Relaxed structures: I4/mmm Th2N2Te(101) on R-3m Tl2O(0001)

3 cells of Th2N2Te(101) on 8 of Tl2O(0001), with [13-1] along [41-50]; the film is strained by +2.5% and −1.0% in the plane and +0.2% along its normal. The learned potential PET-MAD placed the film on the substrate, for up to three pairs of terminations. DFT then relaxed up to 6 Å on each side of the interface, with the rest of the substrate held and the rest of the film rigid, and the same atoms of each slab alone.

The interface (30 N, 32 O, 15 Te, 30 Th and 64 Tl atoms), relaxed in r2SCAN+rVV10:
171
Lattice="-1.7563 9.1257 0 -8.7812 -3.0419 0 0 0 56" pbc="T T F"
Tl -7.025 -2.031 6.516
Tl -8.782 1.011 6.516
Tl -5.269 1.011 6.516
Tl -1.757 1.011 6.516
Tl -7.025 4.053 6.516
Tl -3.513 4.053 6.516
Tl -5.269 7.095 6.516
Tl -1.757 7.095 6.516
O -7.031 -0.004 8.024
O -3.518 -0.004 8.024
O -8.787 3.038 8.024
O -5.275 3.038 8.024
O -1.762 3.038 8.024
O -7.031 6.08 8.024
O -3.518 6.08 8.024
O -1.762 9.121 8.024
Tl -8.781 -1.015 9.539
Tl -5.269 -1.015 9.539
Tl -7.025 2.027 9.539
Tl -3.513 2.027 9.539
Tl -8.781 5.069 9.539
Tl -5.269 5.069 9.539
Tl -1.756 5.069 9.539
Tl -3.513 8.111 9.539
Tl -7.025 0 12.88
Tl -3.513 0 12.88
Tl 0 0 12.88
Tl -8.781 3.042 12.88
Tl -5.269 3.042 12.88
Tl -1.756 3.042 12.88
Tl -7.025 6.084 12.88
Tl -3.513 6.084 12.88
O -8.781 -1.014 14.395
O -5.269 -1.014 14.395
O -7.025 2.028 14.395
O -3.513 2.028 14.395
O -8.781 5.07 14.395
O -5.269 5.07 14.395
O -1.756 5.07 14.395
O -3.513 8.112 14.395
Tl -7.025 -2.028 15.905
Tl -8.781 1.014 15.905
Tl -5.269 1.014 15.905
Tl -1.756 1.014 15.905
Tl -7.025 4.056 15.905
Tl -3.513 4.056 15.905
Tl -5.269 7.098 15.905
Tl -1.756 7.098 15.905
Tl -7.025 0 19.253
Tl -3.513 0 19.253
Tl 0 0 19.253
Tl -8.781 3.042 19.253
Tl -5.269 3.042 19.253
Tl -1.756 3.042 19.253
Tl -7.025 6.084 19.253
Tl -3.513 6.084 19.253
O -8.781 -1.014 20.763
O -5.269 -1.014 20.763
O -7.025 2.028 20.763
O -3.513 2.028 20.763
O -8.781 5.07 20.763
O -5.269 5.07 20.763
O -1.756 5.07 20.763
O -3.513 8.112 20.763
Tl -7.025 -2.028 22.278
Tl -8.781 1.014 22.278
Tl -5.269 1.014 22.278
Tl -1.756 1.014 22.278
Tl -7.025 4.056 22.278
Tl -3.513 4.056 22.278
Tl -5.269 7.098 22.278
Tl -1.756 7.098 22.278
Tl -5.247 5.049 25.534
Tl -8.803 -0.995 25.619
Tl -5.262 -0.954 25.619
Tl -3.558 1.975 25.641
Tl -8.823 5.032 25.603
Tl -1.76 5.11 25.645
Tl -3.529 8.116 25.646
Tl -7.076 2.018 25.689
O -3.51 4.014 27.046
O -6.995 -2.03 27.067
O -1.754 1.004 27.114
O -6.973 4.06 27.106
O -5.238 7.018 27.126
O -8.904 1.04 27.185
O -1.764 7.199 27.225
O -5.345 1.017 27.292
Tl -7.024 6.086 28.41
Tl -8.781 -3.028 28.626
Tl -1.826 3.014 28.551
Tl -5.302 3.072 28.625
Tl -3.521 6.076 28.634
Tl -7.056 0.008 28.692
Tl -3.523 -0.025 28.82
Tl -8.815 3.032 28.836
Th -8.812 -0.977 31.68
Th -3.529 4.093 31.677
N -6.563 -1.188 31.847
N -1.271 3.956 31.85
N -4.84 5.931 31.847
Th -7.1 6.032 31.755
Te -3.021 0.935 32.806
Te -6.535 2.912 32.85
Te -10.085 4.958 32.848
N -8.458 -0.379 33.796
N -3.192 4.693 33.794
N -6.706 6.715 33.831
Th -6.146 -0.432 34.036
Th -9.651 1.611 34.038
Th -4.395 6.669 34.035
Th -0.528 1.195 35.426
Th -4.037 3.222 35.424
Th -7.557 5.24 35.446
N -6.982 -1.87 35.75
N -1.708 3.203 35.745
N -5.221 5.225 35.749
Te -3.619 -0.116 36.711
Te -7.131 1.912 36.711
Te -1.862 6.982 36.711
N -9.054 -1.4 37.686
N -3.785 3.67 37.686
N -7.298 5.698 37.686
Th -6.743 -1.47 38.053
Th -1.474 3.6 38.053
Th -4.987 5.628 38.053
Th -1.127 0.18 39.288
Th -4.64 2.208 39.288
Th -8.152 4.236 39.288
N -2.334 2.132 39.653
N -5.847 4.16 39.653
N -9.359 6.188 39.653
Te -4.245 -1.202 40.627
Te -7.758 0.826 40.627
Te -2.489 5.896 40.627
N -0.9 0.556 41.602
N -4.412 2.584 41.602
N -7.925 4.612 41.602
Th -2.101 2.514 41.969
Th -5.614 4.542 41.969
Th -9.126 6.57 41.969
Th -5.267 1.122 43.204
Th -8.779 3.15 43.204
Th -3.511 8.22 43.204
N -2.961 1.047 43.569
N -6.474 3.075 43.569
N -9.986 5.102 43.569
Te -8.385 -0.26 44.543
Te -3.116 4.81 44.543
Te -6.629 6.838 44.543
N -1.514 -0.498 45.51
N -5.027 1.529 45.51
N -8.54 3.557 45.51
Th -2.692 1.526 45.786
Th -6.205 3.554 45.786
Th -9.717 5.582 45.786
Th -5.852 0.106 47.226
Th -9.364 2.134 47.226
Th -4.095 7.204 47.226
N -3.527 0.074 47.466
N -7.04 2.102 47.466
N -1.771 7.171 47.466
Te -8.934 -1.201 48.425
Te -3.665 3.869 48.425
Te -7.178 5.897 48.425
N -5.409 0.876 49.43
N -8.921 2.904 49.43
N -3.653 7.974 49.43
Th -3.166 0.705 49.509
Th -6.679 2.733 49.509
Th -10.191 4.761 49.509

The strained slab of I4/mmm Th2N2Te(101) alone (30 N, 15 Te and 30 Th atoms), relaxed in r2SCAN+rVV10:
75
Lattice="-1.7563 9.1257 0 -8.7812 -3.0419 0 0 0 32" pbc="T T F"
Th -8.83 -1.022 7.094
Th -3.561 4.048 7.094
Th -7.073 6.076 7.094
N -6.581 -1.183 7.204
N -1.312 3.887 7.204
N -4.825 5.914 7.204
Te -3.026 0.918 8.236
Te -6.538 2.946 8.236
Te -10.051 4.974 8.236
N -8.46 -0.382 9.159
N -3.191 4.688 9.159
N -6.703 6.716 9.159
Th -6.142 -0.423 9.397
Th -9.655 1.605 9.397
Th -4.386 6.674 9.397
Th -0.523 1.196 10.814
Th -4.036 3.224 10.814
Th -7.549 5.252 10.814
N -6.967 -1.851 11.112
N -1.698 3.219 11.112
N -5.21 5.247 11.112
Te -3.606 -0.097 12.085
Te -7.118 1.931 12.085
Te -1.849 7.001 12.085
N -9.041 -1.381 13.06
N -3.773 3.689 13.06
N -7.285 5.717 13.06
Th -6.73 -1.451 13.427
Th -1.462 3.619 13.427
Th -4.974 5.647 13.427
Th -1.115 0.2 14.662
Th -4.627 2.227 14.662
Th -8.14 4.255 14.662
N -2.321 2.152 15.026
N -5.834 4.18 15.026
N -9.346 6.208 15.026
Te -4.233 -1.183 16.001
Te -7.745 0.845 16.001
Te -2.476 5.915 16.001
N -0.887 0.575 16.976
N -4.399 2.603 16.976
N -7.912 4.631 16.976
Th -7.357 -2.537 17.343
Th -2.088 2.533 17.343
Th -5.601 4.561 17.343
Th -5.254 1.142 18.578
Th -8.767 3.17 18.578
Th -3.498 8.239 18.578
N -2.948 1.066 18.942
N -6.461 3.094 18.942
N -9.973 5.122 18.942
Te -8.372 -0.24 19.917
Te -3.103 4.829 19.917
Te -6.616 6.857 19.917
N -1.502 -0.479 20.884
N -5.014 1.549 20.884
N -8.527 3.577 20.884
Th -2.679 1.546 21.16
Th -6.192 3.574 21.16
Th -9.704 5.602 21.16
Th -5.839 0.125 22.6
Th -9.351 2.153 22.6
Th -4.082 7.223 22.6
N -3.514 0.093 22.84
N -7.027 2.121 22.84
N -1.758 7.191 22.84
Te -8.921 -1.182 23.799
Te -3.652 3.888 23.799
Te -7.165 5.916 23.799
N -5.396 0.896 24.804
N -8.909 2.924 24.804
N -3.64 7.993 24.804
Th -3.153 0.724 24.883
Th -6.666 2.752 24.883
Th -10.178 4.78 24.883

The interface (30 N, 32 O, 15 Te, 30 Th and 64 Tl atoms), relaxed in r2SCAN+rVV10:
171
Lattice="-1.7563 9.1257 0 -8.7812 -3.0419 0 0 0 57.6" pbc="T T F"
Tl -7.024 -2.026 7.242
Tl -8.78 1.016 7.242
Tl -5.268 1.016 7.242
Tl -1.755 1.016 7.242
Tl -7.024 4.058 7.242
Tl -3.511 4.058 7.242
Tl -5.268 7.1 7.242
Tl -1.755 7.1 7.242
O -7.029 0.001 8.749
O -3.517 0.001 8.749
O -0.005 0.001 8.749
O -8.786 3.043 8.749
O -5.273 3.043 8.749
O -1.761 3.043 8.749
O -7.029 6.085 8.749
O -3.517 6.085 8.749
Tl -8.78 -1.009 10.266
Tl -5.268 -1.009 10.266
Tl -7.024 2.033 10.266
Tl -3.511 2.033 10.266
Tl -8.78 5.074 10.266
Tl -5.268 5.074 10.266
Tl -1.755 5.074 10.266
Tl -3.511 8.116 10.266
Tl -7.025 -2.028 13.698
Tl -8.781 1.014 13.698
Tl -5.269 1.014 13.698
Tl -1.756 1.014 13.698
Tl -7.025 4.056 13.698
Tl -3.513 4.056 13.698
Tl -5.269 7.098 13.698
Tl -1.756 7.098 13.698
O -7.025 0 15.208
O -3.513 0 15.208
O 0 0 15.208
O -8.781 3.042 15.208
O -5.269 3.042 15.208
O -1.756 3.042 15.208
O -7.025 6.084 15.208
O -3.513 6.084 15.208
Tl -8.781 -1.014 16.723
Tl -5.269 -1.014 16.723
Tl -7.025 2.028 16.723
Tl -3.513 2.028 16.723
Tl -8.781 5.07 16.723
Tl -5.269 5.07 16.723
Tl -1.756 5.07 16.723
Tl -3.513 8.112 16.723
Tl -7.025 0 20.059
Tl -3.513 0 20.059
Tl 0 0 20.059
Tl -8.781 3.042 20.059
Tl -5.269 3.042 20.059
Tl -1.756 3.042 20.059
Tl -7.025 6.084 20.059
Tl -3.513 6.084 20.059
O -8.781 -1.014 21.574
O -5.269 -1.014 21.574
O -7.025 2.028 21.574
O -3.513 2.028 21.574
O -8.781 5.07 21.574
O -5.269 5.07 21.574
O -1.756 5.07 21.574
O -3.513 8.112 21.574
Tl -7.025 -2.028 23.084
Tl -8.781 1.014 23.084
Tl -5.269 1.014 23.084
Tl -1.756 1.014 23.084
Tl -7.025 4.056 23.084
Tl -3.513 4.056 23.084
Tl -5.269 7.098 23.084
Tl -1.756 7.098 23.084
Tl -3.47 -0.048 26.399
Tl -8.761 -3.031 26.513
Tl -7.04 -0.067 26.467
Tl -8.774 3.032 26.482
Tl -1.749 3.016 26.509
Tl -5.237 3.074 26.485
Tl -3.535 6.003 26.505
Tl -7.051 6.045 26.562
O -6.972 2 27.93
O -3.495 8.044 27.9
O -5.2 -1.039 27.974
O -3.462 1.926 27.989
O -1.729 5.034 27.969
O -8.762 -0.94 28.087
O -8.88 5.064 28.056
O -5.327 5.045 28.163
Tl -5.248 0.993 29.274
Tl -1.801 7.038 29.415
Tl -8.758 0.994 29.485
Tl -1.742 0.973 29.505
Tl -5.277 7.104 29.49
Tl -7.03 4.035 29.563
Tl -7.034 -2.068 29.7
Tl -3.497 4 29.68
Th -8.745 2.997 32.55
Th -3.464 8.066 32.547
Th -5.279 0.877 32.622
N -3.018 0.779 32.715
N -6.497 2.784 32.715
N -9.987 4.887 32.72
Te -8.265 -0.197 33.716
Te -2.956 4.906 33.678
Te -6.47 6.882 33.72
N -1.371 -0.462 34.665
N -4.886 1.559 34.7
N -8.393 3.592 34.667
Th -2.575 1.514 34.905
Th -6.081 3.538 34.905
Th -9.587 5.582 34.909
Th -5.737 0.085 36.315
Th -9.245 2.124 36.295
Th -3.973 7.192 36.294
N -3.401 0.07 36.618
N -6.918 2.1 36.618
N -1.644 7.174 36.614
Te -8.823 -1.216 37.58
Te -3.555 3.854 37.58
Te -7.067 5.882 37.58
N -5.478 0.542 38.556
N -8.99 2.57 38.556
N -3.721 7.64 38.556
Th -3.167 0.472 38.923
Th -6.679 2.5 38.923
Th -10.192 4.528 38.923
Th -6.332 -0.919 40.158
Th -1.063 4.151 40.158
Th -4.576 6.178 40.158
N -4.026 -0.995 40.522
N -7.539 1.033 40.522
N -2.27 6.103 40.522
Te -0.669 0.741 41.496
Te -4.181 2.768 41.496
Te -7.694 4.796 41.496
N -6.104 -0.544 42.472
N -9.617 1.484 42.472
N -4.348 6.554 42.472
Th -3.794 -0.614 42.839
Th -7.306 1.414 42.839
Th -2.037 6.484 42.839
Th -6.959 -2.005 44.074
Th -1.69 3.065 44.074
Th -5.203 5.093 44.074
N -8.166 -0.053 44.438
N -2.897 5.017 44.438
N -6.41 7.045 44.438
Te -1.296 -0.345 45.413
Te -4.808 1.683 45.413
Te -8.321 3.711 45.413
N -6.719 -1.598 46.379
N -1.45 3.472 46.379
N -4.963 5.5 46.379
Th -7.897 0.427 46.655
Th -2.628 5.497 46.655
Th -6.141 7.525 46.655
Th -2.275 2.048 48.096
Th -5.788 4.076 48.096
Th -9.3 6.104 48.096
N -8.732 -1.026 48.335
N -3.463 4.044 48.335
N -6.975 6.072 48.335
Te -5.357 0.741 49.294
Te -8.87 2.769 49.294
Te -3.601 7.839 49.294
N -7.101 -2.251 50.3
N -1.832 2.819 50.3
N -5.345 4.847 50.3
Th -8.371 -0.395 50.379
Th -3.102 4.675 50.379
Th -6.614 6.703 50.379
